Relaxed structures: P42/mnm IrO2(110) on P63/mmc BN(0001)

4 cells of IrO2(110) on 15 of BN(0001), with [1-1-2] along [7-5-20]; the film is strained by +2.8% and −1.0% in the plane and +0.3% along its normal. The learned potential PET-MAD placed the film on the substrate, for up to three pairs of terminations. DFT then relaxed up to 6 Å on each side of the interface, with the rest of the substrate held and the rest of the film rigid, and the same atoms of each slab alone.

The interface (90 B, 32 Ir, 90 N and 64 O atoms), relaxed in r2SCAN+rVV10:
276
Lattice="-2.5023 8.6682 0 -8.758 -2.1671 0 0 0 44.8" pbc="T T F"
N -7.49 -1.444 7.145
B -8.741 -0.722 7.146
B -6.239 -0.722 7.146
B -3.737 -0.722 7.146
N -8.741 0.723 7.145
N -6.239 0.723 7.145
N -3.737 0.723 7.145
N -1.235 0.723 7.145
B -7.49 1.445 7.146
B -4.988 1.445 7.146
B -2.486 1.445 7.146
N -9.993 2.89 7.145
N -7.49 2.89 7.145
N -4.988 2.89 7.145
N -2.486 2.89 7.145
B -8.741 3.612 7.146
B -6.239 3.612 7.146
B -3.737 3.612 7.146
B -1.234 3.612 7.146
N -8.741 5.057 7.145
N -6.239 5.057 7.145
N -3.737 5.057 7.145
B -9.992 5.779 7.146
B -7.49 5.779 7.146
B -4.988 5.779 7.146
B -2.486 5.779 7.146
N -7.49 7.224 7.145
N -4.988 7.224 7.145
N -2.486 7.224 7.145
B -3.737 7.946 7.146
B -7.516 -1.454 10.469
N -8.768 -0.732 10.469
N -6.265 -0.732 10.469
N -3.763 -0.732 10.469
B -8.768 0.713 10.469
B -6.265 0.713 10.469
B -3.763 0.713 10.469
B -1.261 0.713 10.469
N -7.517 1.436 10.469
N -5.014 1.436 10.469
N -2.512 1.436 10.469
B -10.019 2.88 10.469
B -7.516 2.88 10.469
B -5.014 2.88 10.469
B -2.512 2.88 10.469
N -8.768 3.603 10.469
N -6.265 3.603 10.469
N -3.763 3.603 10.469
N -1.261 3.603 10.469
B -8.768 5.047 10.469
B -6.265 5.047 10.469
B -3.763 5.047 10.469
N -10.019 5.77 10.469
N -7.517 5.77 10.469
N -5.014 5.77 10.469
N -2.512 5.77 10.469
B -7.516 7.214 10.469
B -5.014 7.214 10.469
B -2.512 7.214 10.469
N -3.763 7.937 10.469
N -7.507 -1.445 13.837
B -8.758 -0.722 13.837
B -6.256 -0.722 13.837
B -3.753 -0.722 13.837
N -8.758 0.722 13.837
N -6.256 0.722 13.837
N -3.753 0.722 13.837
N -1.251 0.722 13.837
B -7.507 1.445 13.837
B -5.005 1.445 13.837
B -2.502 1.445 13.837
N -10.009 2.889 13.837
N -7.507 2.889 13.837
N -5.005 2.889 13.837
N -2.502 2.889 13.837
B -8.758 3.612 13.837
B -6.256 3.612 13.837
B -3.753 3.612 13.837
B -1.251 3.612 13.837
N -8.758 5.056 13.837
N -6.256 5.056 13.837
N -3.753 5.056 13.837
B -10.009 5.779 13.837
B -7.507 5.779 13.837
B -5.005 5.779 13.837
B -2.502 5.779 13.837
N -7.507 7.223 13.837
N -5.005 7.223 13.837
N -2.502 7.223 13.837
B -3.753 7.946 13.837
B -7.507 -1.445 17.073
N -8.758 -0.722 17.073
N -6.256 -0.722 17.073
N -3.753 -0.722 17.073
B -8.758 0.722 17.073
B -6.256 0.722 17.073
B -3.753 0.722 17.073
B -1.251 0.722 17.073
N -7.507 1.445 17.073
N -5.005 1.445 17.073
N -2.502 1.445 17.073
B -10.009 2.889 17.073
B -7.507 2.889 17.073
B -5.005 2.889 17.073
B -2.502 2.889 17.073
N -8.758 3.612 17.073
N -6.256 3.612 17.073
N -3.753 3.612 17.073
N -1.251 3.612 17.073
B -8.758 5.056 17.073
B -6.256 5.056 17.073
B -3.753 5.056 17.073
N -10.009 5.779 17.073
N -7.507 5.779 17.073
N -5.005 5.779 17.073
N -2.502 5.779 17.073
B -7.507 7.223 17.073
B -5.005 7.223 17.073
B -2.502 7.223 17.073
N -3.753 7.946 17.073
N -8.745 0.71 20.346
N -6.242 0.711 20.327
B -7.495 1.433 20.329
B -4.989 1.433 20.331
N -7.494 2.879 20.32
N -4.99 2.879 20.328
B -8.745 3.602 20.346
B -6.242 3.601 20.33
N -6.242 5.046 20.348
N -7.493 -1.456 20.378
B -8.747 -0.735 20.373
B -6.243 -0.733 20.351
B -3.738 -0.734 20.372
N -3.739 0.711 20.354
N -1.238 0.711 20.383
B -2.487 1.433 20.371
N -9.996 2.88 20.366
N -2.489 2.879 20.365
B -3.74 3.601 20.352
B -1.238 3.601 20.359
N -8.745 5.046 20.366
N -3.74 5.045 20.379
B -9.996 5.768 20.384
B -7.493 5.769 20.36
B -4.991 5.77 20.375
B -2.49 5.768 20.384
N -7.494 7.213 20.365
N -4.99 7.213 20.384
N -2.488 7.212 20.411
B -3.741 7.936 20.403
N -7.499 1.439 23.336
N -6.254 3.6 23.335
B -7.515 2.888 23.398
B -8.736 0.707 23.532
B -6.249 0.728 23.499
N -4.992 1.431 23.477
B -5.013 2.872 23.498
B -6.237 5.037 23.532
N -3.731 -0.735 23.649
B -3.727 0.697 23.586
N -2.492 1.423 23.647
N -1.255 3.601 23.613
N -7.506 5.78 23.615
N -8.706 -0.73 23.709
B -2.491 2.848 23.683
N -8.775 3.616 23.678
N -4.975 5.725 23.709
B -7.472 7.227 23.684
N -6.231 -0.706 23.797
N -3.761 3.571 23.797
B -7.486 -1.41 23.946
B -9.983 2.844 23.906
B -8.71 5.048 23.907
B -3.776 5.009 23.947
N -3.697 7.908 24.008
B -1.223 0.75 24.112
B -5.016 7.172 24.114
B -2.508 7.221 24.262
N -2.491 5.704 24.402
N -9.944 5.798 24.401
O -1.247 1.042 25.696
O -8.463 1.648 25.745
O -6.919 4.327 25.744
O -5.287 7.048 25.698
Ir -9.732 5.955 26.75
O -7.527 -0.719 26.797
Ir -5.661 -0.007 26.846
O -3.784 0.731 26.792
O -5.956 1.987 26.82
Ir -4.081 2.725 26.845
O -2.213 3.446 26.76
O -9.408 3.978 26.799
O -4.401 4.696 26.795
Ir -2.525 5.438 26.75
O -7.852 6.682 26.762
O -2.845 7.413 26.837
Ir -2.066 -0.26 26.904
Ir -9.24 0.291 26.874
Ir -7.679 2.981 26.9
Ir -6.131 5.677 26.874
O -1.286 1.102 28.088
O -8.475 1.619 28.097
O -6.896 4.349 28.098
O -5.359 7.052 28.087
O -2.516 5.41 28.738
O -9.702 5.964 28.738
O -5.641 -0.002 28.771
O -4.076 2.707 28.771
Ir -6.434 -1.359 29.987
O -8.16 -0.358 30.009
O -3.141 0.361 30.006
Ir -1.272 1.087 30.015
Ir -4.867 1.357 29.995
Ir -8.467 1.626 30.019
O -6.595 2.355 30.008
O -1.576 3.069 30.014
O -8.769 3.612 30.011
Ir -3.298 4.072 29.986
Ir -6.898 4.342 30.02
Ir -10.496 4.607 29.973
O -5.027 5.067 30.009
O -7.208 6.32 30.013
Ir -5.339 7.047 30.015
O -3.467 7.772 29.999
O -5.646 0.001 31.223
O -4.082 2.71 31.223
O -2.518 5.419 31.223
O -9.713 5.961 31.223
O -1.274 1.09 31.955
O -8.468 1.632 31.955
O -6.904 4.341 31.955
O -5.34 7.05 31.955
O -7.524 -0.719 33.188
Ir -2.054 -0.266 33.185
Ir -5.649 0.007 33.189
Ir -9.248 0.276 33.185
O -3.777 0.73 33.197
O -5.96 1.99 33.188
Ir -4.086 2.716 33.189
Ir -7.684 2.984 33.185
O -2.213 3.438 33.197
O -9.407 3.98 33.197
O -4.396 4.699 33.188
Ir -2.522 5.424 33.189
Ir -6.12 5.693 33.185
Ir -9.716 5.966 33.189
O -7.843 6.689 33.197
O -2.832 7.408 33.188
O -1.268 1.087 34.393
O -8.462 1.628 34.393
O -6.898 4.337 34.393
O -5.334 7.046 34.393
O -5.659 0.013 35.136
O -4.095 2.722 35.136
O -2.531 5.43 35.136
O -9.725 5.972 35.136
Ir -1.286 1.1 36.306
Ir -8.48 1.641 36.306
Ir -6.916 4.35 36.306
Ir -5.352 7.059 36.306
Ir -6.446 -1.337 36.397
O -8.181 -0.337 36.438
O -3.151 0.369 36.445
Ir -4.882 1.372 36.397
O -6.617 2.372 36.438
O -1.587 3.078 36.445
O -8.781 3.619 36.445
Ir -3.318 4.08 36.397
Ir -10.512 4.622 36.397
O -5.053 5.08 36.438
O -7.217 6.328 36.445
O -3.489 7.789 36.438
O -5.678 0.024 37.551
O -4.114 2.733 37.551
O -2.55 5.441 37.551
O -9.744 5.983 37.551

The strained slab of P42/mnm IrO2(110) alone (32 Ir and 64 O atoms), relaxed in r2SCAN+rVV10:
96
Lattice="-2.5023 8.6682 0 -8.758 -2.1671 0 0 0 25.6" pbc="T T F"
O -1.26 1.081 6.843
O -8.454 1.623 6.843
O -6.89 4.332 6.843
O -5.327 7.041 6.843
O -7.505 -0.731 8.002
Ir -2.04 -0.274 8.016
Ir -9.234 0.267 8.016
O -3.769 0.723 8.004
O -5.941 1.978 8.002
Ir -7.67 2.976 8.016
O -2.205 3.432 8.004
O -9.399 3.974 8.004
O -4.378 4.686 8.002
Ir -6.106 5.685 8.016
O -7.835 6.683 8.004
O -2.813 7.395 8.002
Ir -5.637 -0.004 8.095
Ir -4.073 2.704 8.095
Ir -2.509 5.413 8.095
Ir -9.703 5.955 8.095
O -1.257 1.08 9.255
O -8.452 1.621 9.256
O -6.888 4.33 9.256
O -5.324 7.039 9.255
O -5.646 0.001 10.003
O -4.082 2.71 10.003
O -2.519 5.419 10.003
O -9.712 5.96 10.003
Ir -6.42 -1.359 11.213
O -8.148 -0.36 11.204
O -3.128 0.353 11.199
Ir -1.259 1.08 11.203
Ir -4.856 1.35 11.213
Ir -8.453 1.622 11.203
O -6.584 2.349 11.204
O -1.564 3.062 11.199
O -8.758 3.604 11.199
Ir -3.292 4.059 11.213
Ir -6.889 4.331 11.203
Ir -10.486 4.601 11.213
O -5.021 5.058 11.204
O -7.194 6.312 11.199
Ir -5.325 7.04 11.203
O -3.456 7.767 11.204
O -5.634 -0.006 12.433
O -4.07 2.702 12.433
O -2.506 5.411 12.433
O -9.7 5.953 12.433
O -1.262 1.083 13.165
O -8.456 1.624 13.165
O -6.892 4.333 13.165
O -5.328 7.042 13.165
O -7.512 -0.726 14.398
Ir -2.042 -0.274 14.395
Ir -5.637 -0.001 14.399
Ir -9.236 0.268 14.395
O -3.765 0.722 14.408
O -5.948 1.982 14.398
Ir -4.073 2.708 14.399
Ir -7.672 2.977 14.395
O -2.201 3.431 14.408
O -9.395 3.973 14.408
O -4.384 4.691 14.398
Ir -2.509 5.417 14.399
Ir -6.108 5.686 14.395
Ir -9.704 5.959 14.399
O -7.831 6.681 14.408
O -2.82 7.4 14.398
O -1.256 1.079 15.603
O -8.45 1.621 15.603
O -6.886 4.33 15.603
O -5.322 7.039 15.603
O -5.646 0.005 16.347
O -4.082 2.714 16.347
O -2.518 5.423 16.347
O -9.712 5.965 16.347
Ir -1.274 1.092 17.516
Ir -8.468 1.634 17.516
Ir -6.904 4.343 17.516
Ir -5.34 7.051 17.516
Ir -6.433 -1.345 17.607
O -8.168 -0.345 17.648
Ir -4.869 1.364 17.607
O -6.604 2.364 17.648
Ir -3.305 4.073 17.607
Ir -10.5 4.614 17.607
O -5.041 5.073 17.648
O -3.477 7.782 17.648
O -3.139 0.361 17.655
O -1.575 3.07 17.655
O -8.769 3.612 17.655
O -7.205 6.321 17.655
O -5.665 0.016 18.761
O -4.101 2.725 18.761
O -2.537 5.434 18.761
O -9.732 5.976 18.761
